Relaxed structures: P42/mnm TiO2(110) on I-42d CdSnP2(101)

4 cells of TiO2(110) on 2 of CdSnP2(101), with [001] along [010]; the film is strained by +0.1% and −0.1% in the plane and +0.2% along its normal. The learned potential PET-MAD placed the film on the substrate, for up to three pairs of terminations. DFT then relaxed up to 6 Å on each side of the interface, with the rest of the substrate held and the rest of the film rigid, and the same atoms of each slab alone.

The interface (20 Cd, 96 O, 40 P, 20 Sn and 48 Ti atoms), relaxed in r2SCAN+rVV10:
224
Lattice="5.9115 0 0 0 12.987 0 0 0 60.48" pbc="T T F"
P 2.355 7.151 7.41
Cd 2.759 9.719 8.179
P 1.536 12.006 8.22
Cd 5.034 3.222 8.322
P 3.956 5.86 8.339
Sn 3.137 1.017 8.848
Sn 0.231 7.298 9.017
P 1.375 2.85 9.629
P 4.79 9.378 9.648
Sn 0.167 11.456 10.28
Sn 2.785 4.839 10.431
P 4.396 0.248 10.955
P 1.484 6.83 11.127
Cd 3.107 8.804 11.597
Cd 5.879 2.18 11.695
P 4.369 4.184 12.299
P 1.477 10.684 12.321
Cd 0 6.143 12.988
Cd 2.956 12.637 12.988
P 1.478 1.631 13.687
P 4.434 8.124 13.687
Sn 2.956 3.569 14.304
Sn 0 10.063 14.304
P 1.524 5.529 14.962
P 4.48 12.022 14.962
Sn 0 0.995 15.62
Sn 2.956 7.489 15.62
P 4.434 2.934 16.236
P 1.478 9.427 16.236
Cd 0 4.915 16.936
Cd 2.956 11.408 16.936
P 1.431 0.381 17.593
P 4.387 6.874 17.593
Cd 2.956 2.341 18.251
Cd 0 8.834 18.251
P 1.478 4.321 18.951
P 4.434 10.815 18.951
Sn 2.956 6.26 19.567
Sn 0 12.753 19.567
P 4.48 1.726 20.225
P 1.524 8.22 20.225
Sn 0 3.686 20.883
Sn 2.956 10.179 20.883
P 4.434 5.625 21.5
P 1.478 12.118 21.5
Cd 2.956 1.112 22.199
Cd 0 7.605 22.199
P 1.431 3.072 22.857
P 4.387 9.565 22.857
Cd 2.956 5.031 23.515
Cd 0 11.525 23.515
P 4.434 0.519 24.214
P 1.478 7.012 24.214
Sn 0 2.457 24.831
Sn 2.956 8.951 24.831
P 4.48 4.417 25.489
P 1.524 10.911 25.489
Sn 0 6.377 26.147
Sn 2.956 12.87 26.147
P 1.478 1.822 26.763
P 4.434 8.315 26.763
Cd 2.956 3.803 27.463
Cd 0 10.296 27.463
P 4.435 12.254 28.132
P 1.383 5.728 28.213
Cd 0.096 1.178 28.839
Cd 2.968 7.694 28.765
P 4.381 3.152 29.386
P 1.502 9.69 29.389
Sn 3.132 11.434 30.147
Sn 5.758 5.082 30.162
P 1.752 0.492 30.737
P 4.482 7.181 30.798
Sn 2.951 2.619 31.378
Sn 0.299 8.967 31.501
P 4.5 10.727 32.194
P 0.847 3.99 32.308
Cd 5.815 12.983 32.367
Cd 2.651 7.705 32.528
P 5.083 2.671 32.911
O 1.542 0.041 34.325
O 1.668 6.577 34.281
O 4.56 6.567 34.293
O 4.583 0.076 34.386
Ti 0.14 6.549 35.349
O 3.088 8.579 35.34
Ti 3.029 0.044 35.386
O 3.051 2.07 35.39
O 0.142 4.537 35.426
O 3.125 4.533 35.423
O 0.13 8.574 35.367
O 0.139 11.019 35.444
O 3.064 11.024 35.435
Ti 4.583 3.236 35.463
Ti 3.13 6.497 35.487
Ti 0.11 0.053 35.575
O 0.21 2.039 35.608
Ti 1.613 3.336 35.735
Ti 1.604 9.778 35.713
Ti 4.556 9.812 35.673
O 1.623 6.556 36.825
O 4.591 6.577 36.824
O 1.642 0.011 36.863
O 4.544 0.021 36.876
O 1.633 3.329 37.532
O 4.573 3.267 37.516
O 1.614 9.759 37.516
O 4.564 9.771 37.497
Ti 4.538 0.014 38.748
Ti 1.606 6.509 38.718
Ti 4.567 6.516 38.732
Ti 1.593 0.028 38.758
O 0.145 1.319 38.797
O 3.086 1.318 38.813
Ti 0.075 3.258 38.8
O 0.135 5.26 38.785
O 3.099 5.262 38.79
O 0.14 7.833 38.804
O 3.096 7.833 38.801
O 0.135 11.722 38.804
O 3.09 11.721 38.819
Ti 3.094 3.263 38.867
Ti 0.132 9.758 38.872
Ti 3.094 9.753 38.873
O 1.614 3.288 40.066
O 4.57 3.288 40.066
O 1.614 9.781 40.066
O 4.57 9.781 40.066
O 1.614 0.038 40.776
O 4.57 0.038 40.776
O 1.614 6.532 40.776
O 4.57 6.532 40.776
Ti 0.136 0.04 42.046
Ti 3.092 0.04 42.046
O 0.136 2.02 42.046
O 3.091 2.02 42.046
Ti 1.614 3.287 42.046
Ti 4.57 3.287 42.046
O 0.137 4.553 42.047
O 3.093 4.553 42.047
Ti 0.136 6.533 42.046
Ti 3.092 6.533 42.046
O 0.136 8.514 42.046
O 3.091 8.514 42.046
Ti 1.614 9.78 42.046
Ti 4.57 9.78 42.046
O 0.137 11.046 42.047
O 3.093 11.046 42.047
O 1.614 0.041 43.317
O 4.57 0.041 43.317
O 1.614 6.535 43.317
O 4.57 6.535 43.317
O 1.614 3.285 44.027
O 4.57 3.285 44.027
O 1.614 9.779 44.027
O 4.57 9.779 44.027
Ti 1.614 0.04 45.298
Ti 4.57 0.04 45.298
O 0.137 1.306 45.298
O 3.093 1.306 45.298
Ti 0.136 3.287 45.298
Ti 3.092 3.287 45.298
O 0.136 5.267 45.298
O 3.091 5.267 45.298
Ti 1.614 6.533 45.298
Ti 4.57 6.533 45.298
O 0.137 7.8 45.298
O 3.093 7.8 45.298
Ti 0.136 9.78 45.298
Ti 3.092 9.78 45.298
O 0.136 11.761 45.298
O 3.091 11.761 45.298
O 1.614 3.288 46.569
O 4.57 3.288 46.569
O 1.614 9.781 46.569
O 4.57 9.781 46.569
O 1.614 0.038 47.279
O 4.57 0.038 47.279
O 1.614 6.532 47.279
O 4.57 6.532 47.279
Ti 0.137 0.04 48.453
Ti 3.093 0.04 48.453
Ti 0.137 6.533 48.453
Ti 3.093 6.533 48.453
O 0.135 1.985 48.563
O 3.09 1.985 48.563
O 0.135 4.586 48.565
O 3.091 4.586 48.565
O 0.135 8.479 48.563
O 3.09 8.479 48.563
O 0.135 11.079 48.565
O 3.091 11.079 48.565
Ti 1.629 3.286 48.673
Ti 4.584 3.286 48.673
Ti 1.629 9.78 48.673
Ti 4.584 9.78 48.673
O 1.614 0.038 49.812
O 4.569 0.038 49.812
O 1.614 6.532 49.812
O 4.569 6.532 49.812
O 1.613 3.287 50.525
O 4.568 3.287 50.525
O 1.613 9.78 50.525
O 4.568 9.78 50.525
Ti 1.622 0.039 51.609
Ti 4.578 0.039 51.609
Ti 1.622 6.533 51.609
Ti 4.578 6.533 51.609
O 0.143 1.256 51.931
O 3.099 1.256 51.931
O 0.141 5.312 51.935
O 3.097 5.312 51.935
O 0.143 7.749 51.931
O 3.099 7.749 51.931
O 0.141 11.806 51.935
O 3.097 11.806 51.935
Ti 0.155 3.288 52.002
Ti 3.111 3.288 52.002
Ti 0.155 9.782 52.002
Ti 3.111 9.782 52.002
O 1.623 3.283 53.063
O 4.579 3.283 53.063
O 1.623 9.777 53.063
O 4.579 9.777 53.063

The strained slab of P42/mnm TiO2(110) alone (96 O and 48 Ti atoms), relaxed in r2SCAN+rVV10:
144
Lattice="5.9115 0 0 0 12.987 0 0 0 32" pbc="T T F"
O 1.566 0.039 6.616
O 4.521 0.039 6.615
O 1.566 6.533 6.615
O 4.522 6.534 6.616
Ti 0.087 0.041 7.679
Ti 3.044 0.043 7.678
O 0.087 2.07 7.73
O 3.043 2.07 7.73
O 0.087 4.506 7.735
O 3.043 4.505 7.734
Ti 0.088 6.536 7.679
Ti 3.044 6.535 7.678
O 0.087 8.564 7.73
O 3.043 8.563 7.73
O 0.087 10.999 7.734
O 3.043 10.998 7.734
Ti 1.567 3.287 8.05
Ti 4.523 3.289 8.05
Ti 1.567 9.781 8.049
Ti 4.523 9.781 8.049
O 1.565 0.039 9.159
O 4.522 0.039 9.158
O 1.565 6.532 9.158
O 4.521 6.533 9.158
O 1.566 3.28 9.851
O 4.521 3.28 9.852
O 1.566 9.774 9.851
O 4.521 9.773 9.851
Ti 1.565 6.466 11.009
Ti 4.521 6.465 11.009
Ti 1.565 12.96 11.009
Ti 4.521 12.958 11.01
O 0.088 1.332 11.125
O 3.043 1.332 11.125
O 0.087 5.232 11.114
O 3.043 5.231 11.114
O 0.088 7.825 11.125
O 3.043 7.825 11.125
O 0.087 11.725 11.114
O 3.043 11.725 11.114
Ti 0.088 3.203 11.211
Ti 3.043 3.204 11.211
Ti 0.088 9.697 11.211
Ti 3.044 9.697 11.212
O 1.565 3.286 12.392
O 4.521 3.286 12.392
O 1.565 9.779 12.392
O 4.521 9.779 12.392
O 1.565 0.036 13.102
O 4.521 0.036 13.102
O 1.565 6.53 13.102
O 4.521 6.53 13.102
Ti 0.088 0.038 14.373
Ti 3.043 0.038 14.373
O 0.087 2.018 14.372
O 3.042 2.018 14.372
Ti 1.565 3.284 14.373
Ti 4.521 3.284 14.373
O 0.088 4.551 14.373
O 3.044 4.551 14.373
Ti 0.088 6.531 14.373
Ti 3.043 6.531 14.373
O 0.087 8.512 14.372
O 3.042 8.512 14.372
Ti 1.565 9.778 14.373
Ti 4.521 9.778 14.373
O 0.088 11.044 14.373
O 3.044 11.044 14.373
O 1.565 0.039 15.643
O 4.521 0.039 15.643
O 1.565 6.532 15.643
O 4.521 6.532 15.643
O 1.565 3.283 16.353
O 4.521 3.283 16.353
O 1.565 9.777 16.353
O 4.521 9.777 16.353
Ti 1.565 0.038 17.624
Ti 4.521 0.038 17.624
O 0.088 1.304 17.625
O 3.044 1.304 17.625
Ti 0.088 3.284 17.624
Ti 3.043 3.284 17.624
O 0.087 5.265 17.624
O 3.042 5.265 17.624
Ti 1.565 6.531 17.624
Ti 4.521 6.531 17.624
O 0.088 7.798 17.625
O 3.044 7.798 17.625
Ti 0.088 9.778 17.624
Ti 3.043 9.778 17.624
O 0.087 11.758 17.624
O 3.042 11.758 17.624
O 1.565 3.286 18.895
O 4.521 3.286 18.895
O 1.565 9.779 18.895
O 4.521 9.779 18.895
O 1.565 0.036 19.605
O 4.521 0.036 19.605
O 1.565 6.53 19.605
O 4.521 6.53 19.605
Ti 0.089 0.037 20.779
Ti 3.044 0.037 20.779
Ti 0.089 6.531 20.779
Ti 3.044 6.531 20.779
O 0.086 1.983 20.889
O 3.042 1.983 20.889
O 0.086 4.584 20.891
O 3.042 4.584 20.891
O 0.086 8.477 20.889
O 3.042 8.477 20.889
O 0.086 11.077 20.891
O 3.042 11.077 20.891
Ti 1.58 3.284 20.999
Ti 4.536 3.284 20.999
Ti 1.58 9.778 20.999
Ti 4.536 9.778 20.999
O 1.565 0.036 22.138
O 4.521 0.036 22.138
O 1.565 6.53 22.138
O 4.521 6.53 22.138
O 1.564 3.284 22.851
O 4.52 3.284 22.851
O 1.564 9.778 22.851
O 4.52 9.778 22.851
Ti 1.573 0.037 23.935
Ti 4.529 0.037 23.935
Ti 1.573 6.531 23.935
Ti 4.529 6.531 23.935
O 0.094 1.254 24.257
O 3.05 1.254 24.257
Ti 0.106 3.286 24.328
Ti 3.062 3.286 24.328
O 0.093 5.31 24.261
O 3.049 5.31 24.261
O 0.094 7.747 24.257
O 3.05 7.747 24.257
Ti 0.106 9.78 24.328
Ti 3.062 9.78 24.328
O 0.093 11.803 24.261
O 3.049 11.803 24.261
O 1.575 3.281 25.39
O 4.531 3.281 25.39
O 1.575 9.775 25.39
O 4.531 9.775 25.39

The interface (20 Cd, 96 O, 40 P, 20 Sn and 48 Ti atoms), relaxed in r2SCAN+rVV10:
224
Lattice="5.9115 0 0 0 12.987 0 0 0 60.48" pbc="T T F"
P 1.097 8.113 6.918
Cd 2.901 6.565 7.373
Cd 2.492 9.853 8.161
P 1.277 12.086 8.349
P 4.625 5.204 8.454
Sn 0.013 7.31 9.041
Sn 2.622 0.808 9.536
P 1.445 2.951 9.462
P 4.441 9.287 9.712
Sn 5.848 11.264 10.339
Sn 2.991 4.752 10.358
P 4.498 0.296 11.045
P 1.492 6.703 11.007
Cd 0.086 2.338 11.619
Cd 2.928 8.699 11.711
P 1.413 10.689 12.321
P 4.399 4.187 12.357
Cd 0 6.143 12.998
Cd 2.956 12.637 12.998
P 1.478 1.631 13.697
P 4.434 8.124 13.697
Sn 2.956 3.569 14.314
Sn 0 10.063 14.314
P 1.524 5.529 14.972
P 4.48 12.022 14.972
Sn 0 0.995 15.63
Sn 2.956 7.489 15.63
P 4.434 2.934 16.246
P 1.478 9.427 16.246
Cd 0 4.915 16.946
Cd 2.956 11.408 16.946
P 1.431 0.381 17.603
P 4.387 6.874 17.603
Cd 2.956 2.341 18.261
Cd 0 8.834 18.261
P 1.478 4.321 18.961
P 4.434 10.815 18.961
Sn 2.956 6.26 19.577
Sn 0 12.753 19.577
P 4.48 1.726 20.235
P 1.524 8.22 20.235
Sn 0 3.686 20.893
Sn 2.956 10.179 20.893
P 4.434 5.625 21.51
P 1.478 12.118 21.51
Cd 2.956 1.112 22.209
Cd 0 7.605 22.209
P 1.431 3.072 22.867
P 4.387 9.565 22.867
Cd 2.956 5.031 23.525
Cd 0 11.525 23.525
P 4.434 0.519 24.224
P 1.478 7.012 24.224
Sn 0 2.457 24.841
Sn 2.956 8.951 24.841
P 4.48 4.417 25.499
P 1.524 10.911 25.499
Sn 0 6.377 26.157
Sn 2.956 12.87 26.157
P 1.478 1.822 26.773
P 4.434 8.315 26.773
Cd 2.956 3.803 27.473
Cd 0 10.296 27.473
P 1.459 5.787 28.083
P 4.367 12.252 28.164
Cd 0.034 1.197 28.812
Cd 3.04 7.646 28.868
P 4.47 3.189 29.44
P 1.571 9.702 29.433
Sn 0.011 5.189 30.032
Sn 2.932 11.707 30.185
P 1.458 0.64 30.889
Sn 5.587 9.154 30.9
P 4.413 7 30.998
Sn 2.914 2.685 31.373
P 1.757 4.87 31.816
P 4.243 10.817 32.152
Cd 5.577 12.971 32.673
Cd 5.857 3.906 33.178
P 4.214 2.081 33.456
O 0.471 5.534 34.818
O 3.481 5.54 34.828
O 0.482 12.126 34.774
O 3.48 12.108 34.835
O 1.974 3.548 35.883
Ti 1.98 5.587 35.885
O 1.99 7.604 35.88
O 4.944 7.607 35.913
O 1.984 10.041 35.868
O 4.954 10.041 35.895
Ti 1.969 12.063 35.87
O 1.979 1.09 35.952
Ti 3.428 2.325 36.004
O 4.987 3.579 36.049
Ti 4.902 5.581 35.972
Ti 4.911 12.075 35.968
O 4.99 1.066 36.084
Ti 0.512 8.818 36.224
Ti 3.471 8.837 36.211
Ti 0.481 2.314 36.287
O 3.45 5.611 37.349
O 0.542 12.015 37.341
O 3.467 12.021 37.349
O 0.545 5.624 37.354
O 3.477 2.341 38.019
O 0.525 8.829 38.023
O 3.473 8.836 38.014
O 0.54 2.341 38.069
Ti 0.501 5.605 39.22
Ti 3.455 5.63 39.243
Ti 0.515 12.111 39.217
Ti 3.463 12.11 39.232
O 2.001 0.363 39.296
O 4.959 0.366 39.284
Ti 4.886 2.381 39.309
O 2.001 4.31 39.316
O 4.959 4.306 39.296
O 2.003 6.889 39.32
O 4.95 6.886 39.305
O 2.005 10.771 39.324
O 4.959 10.77 39.314
Ti 1.994 2.389 39.399
Ti 1.997 8.871 39.392
Ti 4.952 8.876 39.391
O 0.525 2.336 40.576
O 3.48 2.336 40.576
O 0.525 8.829 40.576
O 3.48 8.829 40.576
O 0.525 5.58 41.285
O 3.48 5.58 41.285
O 0.525 12.073 41.285
O 3.48 12.073 41.285
O 2.002 1.068 42.556
O 4.957 1.068 42.556
Ti 0.525 2.334 42.556
Ti 3.48 2.334 42.556
O 2.003 3.601 42.557
O 4.959 3.601 42.557
Ti 2.002 5.581 42.556
Ti 4.958 5.581 42.556
O 2.002 7.562 42.556
O 4.957 7.562 42.556
Ti 0.525 8.828 42.556
Ti 3.48 8.828 42.556
O 2.003 10.094 42.557
O 4.959 10.094 42.557
Ti 2.002 12.075 42.556
Ti 4.958 12.075 42.556
O 0.525 5.582 43.827
O 3.48 5.582 43.827
O 0.525 12.076 43.827
O 3.48 12.076 43.827
O 0.525 2.333 44.537
O 3.48 2.333 44.537
O 0.525 8.826 44.537
O 3.48 8.826 44.537
O 2.003 0.354 45.808
O 4.959 0.354 45.808
Ti 2.002 2.334 45.808
Ti 4.958 2.334 45.808
O 2.002 4.315 45.807
O 4.957 4.315 45.807
Ti 0.525 5.581 45.808
Ti 3.48 5.581 45.808
O 2.003 6.847 45.808
O 4.959 6.847 45.808
Ti 2.002 8.828 45.808
Ti 4.958 8.828 45.808
O 2.002 10.808 45.807
O 4.957 10.808 45.807
Ti 0.525 12.075 45.808
Ti 3.48 12.075 45.808
O 0.525 2.336 47.079
O 3.48 2.336 47.079
O 0.525 8.829 47.079
O 3.48 8.829 47.079
O 0.525 5.58 47.789
O 3.48 5.58 47.789
O 0.525 12.073 47.789
O 3.48 12.073 47.789
Ti 2.004 5.581 48.962
Ti 4.959 5.581 48.962
Ti 2.004 12.074 48.962
Ti 4.959 12.074 48.962
O 2.001 1.033 49.073
O 4.957 1.033 49.073
O 2.001 3.634 49.075
O 4.957 3.634 49.075
O 2.001 7.526 49.073
O 4.957 7.526 49.073
O 2.001 10.127 49.075
O 4.957 10.127 49.075
Ti 0.539 2.334 49.183
Ti 3.495 2.334 49.183
Ti 0.539 8.828 49.183
Ti 3.495 8.828 49.183
O 0.524 5.58 50.321
O 3.48 5.58 50.321
O 0.524 12.073 50.321
O 3.48 12.073 50.321
O 0.523 2.334 51.034
O 3.479 2.334 51.034
O 0.523 8.828 51.034
O 3.479 8.828 51.034
Ti 0.532 5.581 52.119
Ti 3.488 5.581 52.119
Ti 0.532 12.074 52.119
Ti 3.488 12.074 52.119
O 2.009 0.304 52.441
O 4.965 0.304 52.441
O 2.008 4.36 52.445
O 4.963 4.36 52.445
O 2.009 6.797 52.441
O 4.965 6.797 52.441
O 2.008 10.853 52.445
O 4.963 10.853 52.445
Ti 2.021 2.336 52.512
Ti 4.977 2.336 52.512
Ti 2.021 8.83 52.512
Ti 4.977 8.83 52.512
O 0.534 2.331 53.573
O 3.49 2.331 53.573
O 0.534 8.825 53.573
O 3.49 8.825 53.573
